Relaxed surfaces of AgGe2As3 (Cc)

Miller indices refer to the conventional cell with roughly a = 7.1 Å, b = 12.4 Å, c = 7.1 Å, beta = 108.0°. A slab's termination, or an adsorbate's site, needn't be the most stable one. Unless it was free, the lattice is the bulk crystal's, which may come from another functional.

A (001) slab with O added as an adsorbate (4 Ag, 12 As, 8 Ge and 1 O atoms), relaxed in RPBE with the first 18 atoms held:
25
Lattice="7.1915 0 0 3.5958 6.2998 0 0 0 25.5033" pbc="T T F"
Ge 5.429 0.95 5.603
Ge 1.81 3.01 6.395
Ag 5.388 5.182 6.426
As 3.14 1.047 6.692
As 6.552 2.904 6.852
As 10.038 5.231 6.875
Ag 2.801 1.029 9.353
Ge 6.416 3.089 9.376
Ge 9.862 5.246 9.393
As 7.531 0.991 10.246
As 3.969 3.209 10.2
As 7.536 5.139 10.182
Ge 7.364 1.054 12.797
Ge 3.918 3.211 12.779
Ag 7.495 5.271 12.757
As 5.039 1.161 13.586
As 8.663 3.091 13.603
As 5.033 5.309 13.65
As 5.866 1.962 16.05
Ge 8.485 2.409 16.037
Ge 4.305 5.048 16.123
O 5.568 3.697 16.318
Ag 7.845 6.243 16.949
As 9.464 4.307 17.308
As 1.819 0.512 17.459

A (001) slab with O added as an adsorbate (4 Ag, 12 As, 8 Ge and 1 O atoms), relaxed in RPBE with the first 18 atoms held:
25
Lattice="7.1915 0 0 3.5958 6.2998 0 0 0 25.5033" pbc="T T F"
As 1.911 0.318 5.722
As 9.528 4.254 5.775
Ag 4.433 0.014 6.291
Ge 8.39 2.364 6.974
Ge 4.499 4.673 6.953
As 5.709 2.273 7.063
As 5.039 1.161 9.418
As 8.663 3.091 9.4
As 5.033 5.309 9.353
Ge 7.364 1.054 10.207
Ge 3.918 3.211 10.224
Ag 7.495 5.271 10.246
As 7.531 0.991 12.757
As 3.969 3.209 12.804
As 7.536 5.139 12.821
Ag 2.801 1.029 13.65
Ge 6.416 3.089 13.628
Ge 9.862 5.246 13.61
As 6.55 2.8 16.119
As 10.131 5.214 16.092
Ge 1.833 2.994 16.32
As 3.219 0.92 16.627
Ag 5.453 5.06 16.606
Ge 5.604 0.861 17.499
O 2.396 2.143 17.856

A (001) slab with O added as an adsorbate (4 Ag, 12 As, 8 Ge and 1 O atoms), relaxed in RPBE with the first 18 atoms held:
25
Lattice="7.1915 0 0 3.5958 6.2998 0 0 0 25.5033" pbc="T T F"
As 1.911 0.318 5.722
As 9.528 4.254 5.775
Ag 4.433 0.014 6.291
Ge 8.39 2.364 6.974
Ge 4.499 4.673 6.953
As 5.709 2.273 7.063
As 5.039 1.161 9.418
As 8.663 3.091 9.4
As 5.033 5.309 9.353
Ge 7.364 1.054 10.207
Ge 3.918 3.211 10.224
Ag 7.495 5.271 10.246
As 7.531 0.991 12.757
As 3.969 3.209 12.804
As 7.536 5.139 12.821
Ag 2.801 1.029 13.65
Ge 6.416 3.089 13.628
Ge 9.862 5.246 13.61
As 6.452 3.07 16.143
As 9.904 5.251 16.136
As 2.755 1.147 16.372
Ge 5.104 1.058 16.572
Ag 5.196 5.212 16.776
Ge 8.8 3.217 17.232
O 8.569 3.511 18.867

A (001) slab with CO added as an adsorbate (4 Ag, 12 As, 1 C, 8 Ge and 1 O atoms), relaxed in RPBE with the first 18 atoms held:
26
Lattice="7.1915 0 0 3.5958 6.2998 0 0 0 25.5033" pbc="T T F"
Ge 5.429 0.95 5.603
Ge 1.81 3.01 6.395
Ag 5.388 5.182 6.426
As 3.14 1.047 6.692
As 6.552 2.904 6.852
As 10.038 5.231 6.875
Ag 2.801 1.029 9.353
Ge 6.416 3.089 9.376
Ge 9.862 5.246 9.393
As 7.531 0.991 10.246
As 3.969 3.209 10.2
As 7.536 5.139 10.182
Ge 7.364 1.054 12.797
Ge 3.918 3.211 12.779
Ag 7.495 5.271 12.757
As 5.039 1.161 13.586
As 8.663 3.091 13.603
As 5.033 5.309 13.65
As 5.992 1.532 15.912
Ge 3.839 5.763 15.949
Ge 8.491 2.579 16.073
Ag 7.737 6.054 17.183
As 9.62 4.318 17.391
As 1.77 0.628 17.474
C 5.334 2.389 20.625
O 5.483 3.16 21.452

A (001) slab with CO added as an adsorbate (4 Ag, 12 As, 1 C, 8 Ge and 1 O atoms), relaxed in RPBE with the first 18 atoms held:
26
Lattice="7.1915 0 0 3.5958 6.2998 0 0 0 25.5033" pbc="T T F"
Ge 5.429 0.95 5.603
Ge 1.81 3.01 6.395
Ag 5.388 5.182 6.426
As 3.14 1.047 6.692
As 6.552 2.904 6.852
As 10.038 5.231 6.875
Ag 2.801 1.029 9.353
Ge 6.416 3.089 9.376
Ge 9.862 5.246 9.393
As 7.531 0.991 10.246
As 3.969 3.209 10.2
As 7.536 5.139 10.182
Ge 7.364 1.054 12.797
Ge 3.918 3.211 12.779
Ag 7.495 5.271 12.757
As 5.039 1.161 13.586
As 8.663 3.091 13.603
As 5.033 5.309 13.65
Ge 1.697 2.914 16.125
Ag 4.743 0.625 16.194
Ge 4.713 5.381 16.157
As 6.194 3.129 16.567
As 9.764 4.941 17.247
As 2.356 0.883 17.32
C 6.448 3.537 18.373
O 6.528 3.665 19.524

A (001) slab with CO added as an adsorbate (4 Ag, 12 As, 1 C, 8 Ge and 1 O atoms), relaxed in RPBE with the first 18 atoms held:
26
Lattice="7.1915 0 0 3.5958 6.2998 0 0 0 25.5033" pbc="T T F"
Ge 5.429 0.95 5.603
Ge 1.81 3.01 6.395
Ag 5.388 5.182 6.426
As 3.14 1.047 6.692
As 6.552 2.904 6.852
As 10.038 5.231 6.875
Ag 2.801 1.029 9.353
Ge 6.416 3.089 9.376
Ge 9.862 5.246 9.393
As 7.531 0.991 10.246
As 3.969 3.209 10.2
As 7.536 5.139 10.182
Ge 7.364 1.054 12.797
Ge 3.918 3.211 12.779
Ag 7.495 5.271 12.757
As 5.039 1.161 13.586
As 8.663 3.091 13.603
As 5.033 5.309 13.65
As 4.952 2.151 15.907
Ge 2.445 2.34 15.932
Ge 4.623 4.857 16.1
Ag 7.928 5.923 17.153
As 1.912 0.424 17.427
As 2.646 4.278 17.418
C 6.097 2.567 20.525
O 5.815 1.99 21.467

A (001) slab with O added as an adsorbate (4 Ag, 12 As, 8 Ge and 1 O atoms), relaxed in RPBE with the first 18 atoms held:
25
Lattice="7.1915 0 0 3.5958 6.2998 0 0 0 25.5033" pbc="T T F"
Ge 5.429 0.95 5.603
Ge 1.81 3.01 6.395
Ag 5.388 5.182 6.426
As 3.14 1.047 6.692
As 6.552 2.904 6.852
As 10.038 5.231 6.875
Ag 2.801 1.029 9.353
Ge 6.416 3.089 9.376
Ge 9.862 5.246 9.393
As 7.531 0.991 10.246
As 3.969 3.209 10.2
As 7.536 5.139 10.182
Ge 7.364 1.054 12.797
Ge 3.918 3.211 12.779
Ag 7.495 5.271 12.757
As 5.039 1.161 13.586
As 8.663 3.091 13.603
As 5.033 5.309 13.65
Ge 2.486 2.372 15.942
As 4.995 1.924 16.017
O 5.733 3.591 16.109
Ge 4.587 5.1 16.165
Ag 7.753 5.747 17.31
As 2.644 4.297 17.392
As 1.866 0.596 17.542

A (11-1) slab (6 Ag, 18 As and 12 Ge atoms), relaxed in r2SCAN+rVV10 with the first 12 atoms held:
36
Lattice="7.0531 0 0 -2.404 7.838 0 0 0 28.5737" pbc="T T F"
As 2.173 0.79 12.318
As 1.137 4.714 12.414
Ge 6.894 0.137 12.838
Ag 5.783 3.998 12.752
As 5.68 1.82 14.02
As 4.635 5.833 14.08
Ge 3.42 1.114 14.411
Ge 2.331 5.067 14.466
As 1.039 6.818 15.721
As 2.357 2.935 15.776
Ag -0.061 2.245 16.147
Ge -1.306 6.236 16.256
As 5.085 0.648 7.164
As 2.866 6.028 7.398
Ag 2.767 1.226 7.985
As -0.754 6.773 8.603
Ge 0.955 5.196 8.673
As 0.96 2.746 9.003
Ge 5.724 1.644 9.317
Ge 4.26 5.753 9.398
As 4.523 3.531 10.57
Ag 0.674 6.7 10.834
As 3.234 7.509 10.818
Ge 2.176 2.964 11.145
As 5.784 4.059 17.428
As 0.071 0.134 17.508
Ge 3.446 3.478 17.917
Ag 2.282 7.342 17.925
As 2.076 5.055 19.057
As 3.471 1.382 19.159
Ge 1.271 0.389 19.599
Ge -0.177 4.376 19.619
Ge 5.089 0.607 20.748
Ag 3.774 5.982 20.658
As -0.059 2.151 20.826
As -0.818 6.276 21.107

A (021) slab (6 Ag, 18 As and 12 Ge atoms), relaxed in r2SCAN+rVV10 with the first 14 atoms held:
36
Lattice="6.9886 0 0 -1.358 9.0113 0 0 0 27.6266" pbc="T T F"
Ag 5.92 5.247 11.441
As 2.505 2.04 11.693
Ge 4.882 1.363 12.141
As 0.038 7.279 12.477
Ge 2.292 6.628 12.927
As 5.958 3.305 13.051
Ge 1.223 2.807 13.666
As 3.573 8.537 13.842
Ge -1.039 8.039 14.483
As 2.454 4.763 14.555
Ag 4.852 4.185 15.156
As 1.386 1.043 15.402
Ag 3.784 0.401 15.934
As 5.999 6.205 16.186
As 4.585 6.162 7.595
As 3.814 3.812 7.933
Ge 5.965 2.399 8.075
As 1.043 8.148 8.348
Ge -0.238 6.198 8.702
Ge 3.241 7.584 9.22
As 0.23 4.042 9.538
As 5.827 0.637 9.965
Ge 2.629 3.933 10.079
Ag 1.296 0.02 10.549
As 3.528 5.963 11.018
Ge 1.391 5.58 16.593
As 5.001 2.376 16.958
Ge 0.282 1.717 17.509
As 2.571 7.45 17.513
Ge 4.85 7.065 18.216
As 1.583 3.718 18.251
Ge 4.008 3.629 18.652
Ag 0.816 8.018 19.145
As 6.952 0.111 19.341
Ag 0.012 4.966 19.706
As 4.607 5.462 20.08

A (131) slab (8 Ag, 24 As and 16 Ge atoms), relaxed in r2SCAN+rVV10 with the first 18 atoms held:
48
Lattice="9.1131 0 0 -3.432 10.731 0 0 0 25.923" pbc="T T F"
Ge 1.661 6.388 11.442
Ge -1.859 8.331 11.412
Ge 3.635 10.116 11.402
Ge 3.465 1.051 11.534
Ag -0.183 2.84 11.45
Ag 5.347 4.637 11.479
As 3.422 5.54 12.835
As 5.386 9.119 12.842
As 5.298 0.205 12.936
As -0.162 7.305 12.892
As 1.643 1.968 12.987
As 7.192 3.803 13.004
Ge 0.62 0.112 14.335
Ge 6.213 2.055 14.306
Ge 2.594 3.841 14.296
Ag 4.456 7.295 14.344
Ge -1.009 5.506 14.428
Ag 0.874 9.092 14.372
As 4.396 5.523 7.383
As 6.601 4.364 7.529
Ge 2.58 3.854 8.223
Ge -0.874 6.107 8.555
Ag 5.821 9.894 8.739
Ge 4.789 7.575 8.759
Ag 0.444 8.348 8.861
Ge 6.268 2.81 9.408
As 7.923 1.098 9.856
As 0.785 4.708 9.886
As -0.998 10.121 10.021
As 3.999 2.918 10.071
As 2.723 8.171 10.084
As 6.429 6.479 10.201
As 6.336 6.421 15.676
As 7.883 0.835 15.808
As 4.463 3.016 15.848
As 0.828 4.438 15.846
As 2.379 7.984 15.862
As -1.164 9.793 15.897
Ge 4.197 9.169 16.612
Ag 3.123 1.174 16.772
Ag -0.712 2.882 17.225
Ge 5.66 4.749 17.25
Ge 1.801 6.201 17.329
Ge -1.872 7.889 17.322
As 3.983 5.921 18.666
As 5.109 8.159 18.656
As -0.279 6.598 18.757
As 7.484 4.533 18.925

A (001) slab (4 Ag, 12 As and 8 Ge atoms), relaxed in r2SCAN+rVV10 with the first 12 atoms held:
24
Lattice="6.9886 0 0 3.4943 6.1266 0 0 0 25.1648" pbc="T T F"
As 2.454 0.954 10.504
As 5.999 3.13 10.555
As 9.452 4.986 10.551
Ag 4.852 1.001 11.337
Ge 4.718 5.098 11.334
Ge 8.376 2.998 11.357
As 4.88 5.172 13.808
As 4.89 1.14 13.855
As 8.425 2.997 13.86
Ge 7.144 1.028 14.638
Ag 7.278 5.126 14.641
Ge 3.814 3.128 14.661
As 6.817 1.964 7.023
As 6.446 5.814 6.966
Ag 8.877 6.095 7.676
Ge 1.937 1.567 8.159
Ge 5.747 3.828 8.183
As 3.147 3.871 8.243
As 7.358 0.997 17.08
As 3.988 3.28 17.113
As 7.686 5.047 17.233
Ag 2.862 1.031 17.387
Ge 6.368 3.159 17.584
Ge 9.885 5.168 18.347

A (110) slab (4 Ag, 12 As and 8 Ge atoms), relaxed in r2SCAN+rVV10 with the first 8 atoms held:
24
Lattice="6.9449 0 0 -1.0749 6.9707 0 0 0 25.4432" pbc="T T F"
As 2.566 4.29 11.101
Ge 3.705 2.135 11.414
As 6.072 2.526 12.131
Ag 0.223 0.249 12.399
As 2.607 0.758 13.045
Ag 2.62 5.46 13.354
As 5.005 5.724 14.132
Ge 6.103 3.607 14.399
As 2.575 4.187 7.339
Ag 4.791 2.849 7.907
Ge 1.49 0.349 8.217
As 0.584 2.786 8.175
Ge 3.601 5.459 9.236
As 3.758 0.837 9.265
As 5.991 6.058 10.044
Ge 0.247 3.896 10.341
As 1.533 3.966 15.1
Ge 2.638 1.747 15.244
As 5.006 2.072 15.987
Ge 5.069 6.841 16.256
As 1.473 0.519 17.078
Ge 1.576 5.338 17.172
Ag 4.698 3.866 17.658
As 3.69 6.064 18.153

A (101) slab (10 Ag, 30 As and 20 Ge atoms), relaxed in r2SCAN+rVV10 with the first 12 atoms held:
60
Lattice="11.2664 0 0 0 12.2532 0 0 0 22.7194" pbc="T T F"
Ge 8.474 1.028 11.299
Ge 2.841 5.098 11.299
As 1.357 7.081 11.349
As 6.991 11.299 11.349
Ag 2.734 1.001 11.38
As 6.98 2.997 11.42
As 1.346 3.13 11.42
Ag 8.367 5.126 11.38
As 7.01 7.267 11.392
Ge 2.721 9.125 11.414
Ge 8.354 9.255 11.414
As 1.377 11.113 11.392
As 7.134 6.978 6.682
As 1.501 11.402 6.682
As 1.16 2.991 7.241
As 6.793 3.136 7.241
As 1.126 7.53 7.168
As 6.759 10.849 7.168
Ag 7.904 0.85 7.71
Ag 2.271 5.277 7.71
Ge 2.428 1.034 7.783
Ge 8.061 5.092 7.783
Ge 7.804 8.823 8.018
Ge 2.171 9.556 8.018
Ag 5.953 7.127 9.07
Ag 0.32 11.253 9.07
Ge 11.259 7.171 9.246
Ge 5.626 11.209 9.246
As 9.901 1.007 9.303
As 4.268 5.12 9.303
As 4.253 1.014 9.373
Ge 11.254 3.036 9.351
Ge 5.62 3.091 9.351
As 9.887 5.112 9.373
As 4.151 9.199 9.41
As 9.784 9.181 9.41
Ge 5.5 7.119 13.29
Ge 11.133 11.261 13.29
As 4.453 0.886 13.436
As 9.698 1.035 13.43
Ge 11.158 3.048 13.43
Ge 5.525 3.078 13.43
As 4.065 5.092 13.43
As 10.087 5.241 13.436
As 4.131 9.164 13.409
As 9.764 9.216 13.409
Ag 0.41 7.296 13.796
Ag 6.043 11.084 13.796
Ge 2.428 0.998 14.574
Ge 8.061 5.128 14.574
Ge 2.228 8.982 14.94
Ge 7.861 9.398 14.94
Ag 7.797 0.873 15.187
Ag 2.164 5.254 15.187
As 6.854 7.139 15.341
As 1.221 11.241 15.341
As 1.187 2.853 15.436
As 6.82 3.274 15.436
As 1.281 7.385 16.273
As 6.914 10.995 16.273

A (221) slab (10 Ag, 30 As and 20 Ge atoms), relaxed in r2SCAN+rVV10 with the first 22 atoms held:
60
Lattice="7.0531 0 0 -1.4739 16.4426 0 0 0 26.2465" pbc="T T F"
Ag 4.733 13.769 10.966
As 2.446 6.797 11.255
Ge 6.066 9.933 11.371
As 3.716 2.972 11.727
Ge 0.114 6.078 11.679
Ge 1.371 2.264 12.08
As 3.421 15.603 12.123
As 4.872 11.723 12.435
Ge 1.161 14.985 12.643
As 6.092 7.946 12.894
Ag 2.465 11.151 12.983
As 0.259 4.151 13.235
Ag 3.674 7.353 13.406
As 1.387 0.381 13.694
Ge 5.008 3.518 13.811
Ge 4.635 16.105 14.118
As 1.184 12.999 14.167
Ge 5.892 12.291 14.519
As 2.362 9.187 14.563
As 3.814 5.307 14.875
Ge 0.102 8.569 15.083
As 5.033 1.531 15.334
As -0.284 12.48 7.386
As 1.827 7.381 7.505
As 2.615 5.117 7.841
As 3.783 0.728 7.885
Ge 4.232 15.654 8.264
Ag -0.53 7.789 8.457
As 3.259 13.368 8.502
Ge 5.027 11.866 8.817
Ag 0.718 3.796 8.906
As 4.776 9.442 9.323
Ge 1.145 12.457 9.262
Ge 2.203 0.022 9.446
As 5.961 5.55 9.62
Ge 2.374 8.551 9.566
As 0.363 1.546 9.963
Ge 3.604 5.008 10.115
Ag 4.778 0.986 10.318
As 0.151 14.347 10.53
As 1.343 10.498 10.768
Ag 1.573 4.226 15.521
As 4.892 14.216 15.713
Ag 2.63 0.722 15.908
As 5.787 10.357 16.085
As 0.229 6.48 16.332
Ge 2.544 13.548 16.302
Ge 3.425 9.739 16.655
Ge 4.945 6.037 16.9
As 1.177 2.408 17.426
Ag -0.86 15.812 17.435
Ge 5.782 2.227 17.574
Ag 0.533 11.125 17.594
As 1.875 15.439 17.722
As 2.892 11.756 17.947
Ge 2.278 4.441 18.094
As 3.733 7.788 18.155
As 5.407 0.018 18.631
As 4.7 4.226 18.572
Ge 1.394 6.822 18.596

A (221) slab (16 Ag, 48 As and 32 Ge atoms), relaxed in r2SCAN+rVV10 with the first 22 atoms held:
96
Lattice="7.0531 0 0 -1.4739 16.4426 0 0 0 33.5658" pbc="T T F"
As 2.362 9.187 14.563
As 3.814 5.307 14.875
Ge 0.102 8.569 15.083
As 5.033 1.531 15.334
Ag 1.406 4.735 15.423
As 4.779 14.178 15.674
Ag 2.616 0.937 15.846
As 5.908 10.408 16.134
Ge 2.476 13.545 16.251
As 0.125 6.583 16.607
Ge 3.576 9.69 16.558
As 1.304 2.772 17.003
Ge 4.833 5.876 16.959
As 1.282 15.334 17.315
Ge 6.097 2.154 17.523
As 2.501 11.558 17.774
Ag -1.126 14.762 17.863
As 3.721 7.763 18.114
Ag 0.084 10.965 18.285
As 4.85 3.993 18.574
Ge 1.417 7.129 18.691
Ge 2.518 3.274 18.998
As -0.395 12.409 7.393
As 1.861 7.461 7.593
As 3.677 0.593 7.895
As 2.646 5.176 7.916
Ge 4.136 15.527 8.245
As 3.115 13.233 8.371
Ag -0.514 7.785 8.457
Ge 4.913 11.751 8.792
Ag 0.773 3.793 8.918
Ge 1.012 12.438 9.282
As 4.787 9.358 9.419
Ge 0.641 16.386 9.5
As 5.967 5.545 9.595
Ge 2.395 8.533 9.686
As 0.285 1.533 9.918
Ge 3.611 5.11 10.172
Ag 4.728 0.923 10.298
As 0.041 14.298 10.641
Ag 4.475 13.62 10.702
As 1.342 10.5 10.788
Ge 6.122 9.843 11.442
As 2.48 6.842 11.455
As 3.682 2.982 11.594
Ge 0.145 6.034 11.632
Ge 1.307 2.264 12.018
As 3.403 15.541 12.098
As 4.925 11.718 12.391
Ge 1.147 14.949 12.747
As 6.142 7.884 12.927
Ag 2.514 11.15 12.955
As 0.224 4.137 13.231
Ag 3.773 7.41 13.538
As 1.39 0.416 13.695
Ge 4.951 3.492 13.749
Ge 4.648 16.102 14.099
As 1.206 12.95 14.204
Ge 5.893 12.302 14.52
As 6.09 0.171 18.991
As 5.812 12.791 19.438
Ge 2.278 15.906 19.398
As 0.298 8.95 19.792
Ge 3.55 12.185 19.978
As 1.432 5.151 20.175
Ag 4.916 8.423 20.284
As 2.642 1.323 20.576
Ag 6.073 4.577 20.72
Ge 0.273 0.793 21.05
As 2.276 14.037 21.024
Ge -0.059 13.331 21.449
As 3.68 10.249 21.552
As 4.815 6.441 21.847
Ge 1.327 9.525 21.901
As 6.091 2.533 22.176
Ge 2.543 5.791 22.307
As -1.294 15.243 22.475
Ag 3.908 1.382 22.848
As 0.276 11.471 23.069
Ag 3.435 14.42 23.269
As 1.2 7.546 23.41
As 2.575 3.698 23.574
Ge 4.995 10.812 23.675
Ge 5.871 6.973 23.955
Ge 0.23 3.268 24.167
Ge -0.491 15.917 24.727
Ag 1.475 13.071 24.814
As 1.975 16.08 24.772
Ag 2.993 8.271 24.943
As 4.231 12.688 25.049
As 5.335 8.972 25.268
Ge 4.593 1.679 25.39
As 6.084 5.006 25.44
As -0.025 1.446 25.829
Ge 3.722 4.082 25.844
As -0.798 13.779 25.917

A (010) slab (6 Ag, 18 As and 12 Ge atoms), relaxed in r2SCAN+rVV10:
36
Lattice="6.9449 0 0 -2.1497 6.6498 0 0 0 30.8713" pbc="T T F"
As 5.838 0.634 7.105
As 1.415 4.159 7.245
Ag -0.808 3.058 7.747
Ge 1.598 6.448 7.85
As 2.178 0.911 9.245
Ge 6.766 0.079 9.257
Ge 2.315 3.398 9.335
As 4.672 4.217 9.436
Ag 3.487 0.038 11.219
As 5.852 0.836 11.355
Ge 5.808 3.23 11.398
As 1.176 4.152 11.396
As 2.367 0.808 13.396
Ge 2.357 3.209 13.351
As 4.664 4.123 13.403
Ag 4.789 6.646 13.473
As 1.233 4.167 15.325
Ge 3.413 0.024 15.428
Ge 5.81 3.349 15.444
As 5.78 0.842 15.547
Ag 2.392 3.321 17.398
As 2.267 0.799 17.468
As 4.764 4.133 17.476
Ge 4.754 6.534 17.52
As 5.723 0.827 19.476
As 1.305 4.161 19.516
Ge 1.26 6.555 19.474
Ag -1.06 3.363 19.652
As 2.274 0.892 21.435
Ge 6.862 0.073 21.537
Ge 2.219 3.403 21.614
As 4.576 4.236 21.626
Ge -0.799 3.124 23.021
Ag 1.59 6.383 23.124
As 5.962 0.834 23.627
As 1.291 3.959 23.767

A (31-1) slab (10 Ag, 30 As and 20 Ge atoms), relaxed in r2SCAN+rVV10 with the first 20 atoms held:
60
Lattice="9.1131 0 0 3.7642 13.5722 0 0 0 26.5827" pbc="T T F"
Ag 12.49 13.496 11.74
As 3.259 4.979 11.775
As 5.302 11.868 11.802
Ge 10.604 6.716 11.878
As 6.006 7.837 12.52
Ag 4.267 9.665 12.511
As 4.213 1.215 12.563
Ge 2.345 2.846 12.637
Ge 5.093 5.733 13.229
As 6.914 4.016 13.252
As 8.886 10.897 13.277
Ge 7.062 12.613 13.253
Ag 7.85 8.702 14.028
As 7.733 0.185 14.063
As 9.775 7.073 14.089
Ge 5.964 1.921 14.165
As 1.366 3.042 14.807
Ag 8.741 4.87 14.798
As 3.338 9.993 14.85
Ge 10.583 11.623 14.925
As 8.62 1.004 7.324
Ge 6.272 1.856 7.609
As 4.478 10.868 8.174
As 3.179 0.165 8.502
As 5.398 7.407 8.562
Ge 12.183 12.699 8.818
Ge 1.157 1.29 9.06
As 6.184 3.425 9.358
As 8.022 9.817 9.373
Ge 4.024 9.027 9.629
Ge 6.341 11.645 9.628
Ag 4.563 5.34 9.668
Ag 4.952 1.241 10.043
As 8.95 6.078 10.128
As 10.398 12.847 10.323
Ge 7.051 7.71 10.353
Ge 7.885 4.013 10.956
Ge 9.641 10.663 10.954
As 9.614 2.252 11.169
As 11.349 8.921 11.152
As 4.26 6.167 15.478
Ge 2.458 7.808 15.493
Ge 0.479 0.92 15.558
As 6.064 12.796 15.59
Ag 3.401 3.849 15.973
As 7.101 9.009 16.369
As 5.424 2.452 16.456
Ge 5.207 10.597 16.517
Ag 4.354 0.153 16.751
Ge 7.621 3.44 16.957
Ge 5.807 7.108 17.109
As 9.493 11.583 17.104
As 7.862 5.718 17.453
Ag 7.021 0.236 17.69
As 9.091 1.699 17.817
As 10.879 7.541 17.774
Ge 8.97 9.395 18.226
Ag 11.659 11.274 18.342
As 4.041 8.044 18.805
As 4.762 10.369 18.901

A (13-1) slab (8 Ag, 24 As and 16 Ge atoms), relaxed in r2SCAN+rVV10 with the first 24 atoms held:
48
Lattice="8.1984 0 0 -1.9939 10.437 0 0 0 25.3334" pbc="T T F"
Ge 6.143 6.695 10.507
Ge -0.14 3.162 10.635
Ag 4.041 3.232 10.55
Ge 2.043 6.771 10.612
Ge -0.103 10.112 10.623
Ag 4.078 10.214 10.583
As 6.13 8.95 11.327
As 1.95 2.039 11.358
As -0.009 5.527 11.352
As 6.093 2.132 11.52
As 4.09 5.605 11.46
As 1.987 9.076 11.466
Ge 2.006 2.134 13.813
Ge 6.105 2.211 13.919
Ge 3.959 5.551 13.93
Ag -0.058 5.654 13.889
Ge 1.928 9.039 13.942
Ag 6.109 9.109 13.857
As 1.994 4.39 14.634
As 4.053 0.966 14.659
As 4.018 7.916 14.664
As -0.046 1.044 14.766
As 6.049 4.515 14.773
As -0.037 8.009 14.827
Ge 6.311 4.279 6.904
Ge 0.109 0.962 7.011
Ge 4.127 7.699 6.991
Ge 4.377 0.86 7.841
Ag -0.029 7.81 7.82
As 4.346 3.188 7.946
Ag 2.103 4.249 7.958
As 6.054 6.499 8.074
As 4.416 9.973 8.056
As -0.103 3.115 8.215
As 2.22 6.737 8.203
As 0.148 10.296 8.184
As 2.9 3.756 16.929
Ag 3.311 1.064 17.082
Ge 5.425 4.528 17.11
Ge 3.721 7.977 17.131
Ge 7.666 1.098 17.21
Ge -0.302 8.24 17.246
Ag 0.728 4.852 17.806
As 3.606 10.322 17.75
As 5.781 6.858 18.044
As 1.679 7.166 18.329
As 7.066 3.208 18.389
As -0.641 10.424 18.369

A (26-1) slab (12 Ag, 36 As and 24 Ge atoms), relaxed in r2SCAN+rVV10 with the first 27 atoms held:
72
Lattice="12.142 0 0 -2.3449 13.2873 0 0 0 24.3922" pbc="T T F"
As 8.752 2.113 10.177
Ge 6.549 8.007 10.708
Ag 2.498 8.032 10.759
Ge 10.484 8.043 10.837
As 6.59 5.514 10.94
As 2.601 5.538 11.119
As 10.661 5.58 11.075
Ge 4.52 11.431 11.696
Ag 8.519 11.448 11.67
Ge 0.301 11.457 11.726
As 8.481 8.929 11.792
As 0.404 8.981 11.837
As 4.563 8.939 11.931
Ge 4.704 1.545 12.461
Ag 0.654 1.57 12.513
Ge 8.639 1.581 12.591
As 2.401 12.34 12.694
As 6.472 12.405 12.828
As -1.588 12.363 12.873
Ge 2.675 4.969 13.45
Ag 6.674 4.987 13.424
As 6.637 2.467 13.545
Ge 10.599 4.995 13.48
As 10.702 2.519 13.59
As 2.718 2.477 13.685
Ge 0.515 8.37 14.215
Ag 8.607 8.396 14.267
As -0.528 5.066 7.223
As 9.18 4.905 7.47
As 2.064 8.6 7.453
As 3.819 5.066 7.754
Ag 8.301 7.255 7.842
Ge 0.114 7.246 7.852
Ge 6.229 11.018 7.957
Ge -1.634 11.195 8.027
Ge 3.858 7.345 8.335
As 6.145 8.503 8.354
As 10.355 8.704 8.478
Ge 2.5 1.25 8.83
Ag 2.228 10.512 9.04
As 8.33 11.865 9.167
As 4.381 11.818 9.324
Ge 10.821 1.053 9.352
As 0.249 12.094 9.379
Ag 6.628 1.008 9.466
Ag 0.644 4.889 9.521
Ge 8.75 4.663 9.844
As 0.591 2.277 10.009
Ge 4.493 4.561 9.976
As 4.483 2.117 10.088
As 0.55 5.905 14.406
Ge 4.523 8.492 14.397
As 4.62 5.964 14.548
As 8.789 5.796 14.899
Ag 2.217 11.423 15.053
Ge -1.395 11.563 15.136
Ge 6.528 11.729 15.213
Ag 5.56 0.712 15.296
As 2.454 8.986 15.549
As -1.389 9.137 15.55
As 6.488 9.32 15.559
Ge 7.647 3.8 15.736
Ge 10.813 1.513 15.92
Ge 2.456 1.768 16.098
As 8.664 12.376 16.239
As 0.426 12.657 16.381
Ag 0.398 4.603 16.468
Ge 5.358 4.608 16.516
As 5.119 13.055 16.762
As 8.647 1.832 17.092
As 4.586 2.457 17.101
As 0.444 2.342 17.376

A (24-1) slab (10 Ag, 30 As and 20 Ge atoms), relaxed in r2SCAN+rVV10 with the first 22 atoms held:
60
Lattice="10.6258 0 0 -3.8457 11.6654 0 0 0 25.6872" pbc="T T F"
As 3.795 0.084 10.766
Ag 9.197 3.301 10.907
As 7.731 1.291 11.324
Ge 2.422 4.528 11.334
As 0.892 2.57 11.639
Ge 6.106 5.946 11.765
As 4.696 3.924 12.046
Ge -0.714 7.228 12.156
As 8.417 5.256 12.327
Ge 3.116 8.433 12.379
As 1.585 6.476 12.682
Ag 6.96 9.723 12.839
As 5.334 7.806 13.049
Ag 0.11 11.024 13.19
Ge 7.806 0.585 13.617
As -1.356 9.014 13.607
As 2.431 10.293 13.922
Ge 0.864 2.003 14.048
As 6.234 11.647 14.329
Ge 4.671 3.285 14.439
As 3.175 1.313 14.61
Ge 8.5 4.49 14.661
As -1.356 4.404 6.928
As 8.197 0.824 7.705
As 1.492 1.384 7.93
As 6.406 2.575 7.935
Ge -0.72 2.537 8.382
Ge 3.525 2.717 8.609
Ag 0.044 5.719 8.682
Ge 7.745 8.512 8.781
Ge 7.833 4.4 8.906
As 2.497 4.926 8.953
Ag 3.922 7.01 9.155
Ge 0.678 9.936 9.259
As 6.433 6.429 9.369
As -0.662 7.907 9.802
Ge 4.474 11.176 9.823
As 2.98 9.212 10.004
Ge 1.505 0.575 10.198
Ag 5.396 2.026 10.344
As 6.737 10.287 10.391
As 6.997 2.494 15.043
As 0.295 4.181 14.972
Ag 2.454 6.226 15.089
Ag 5.333 6.938 15.529
Ge -1.182 8.086 15.836
As 7.806 6.261 16.199
As 4.096 4.669 16.331
Ge 2.409 9.706 16.348
As 1.067 7.686 16.736
Ge 6.301 10.757 16.679
Ge 3.125 0.325 16.911
Ag -0.446 2.639 16.876
As 4.672 8.985 17.026
Ag 7.657 1.373 17.279
As -2.054 9.92 17.255
Ge 1.78 4.263 17.385
As 1.613 11.594 17.669
As 1.758 1.819 18.371
As 10.016 0.74 18.5
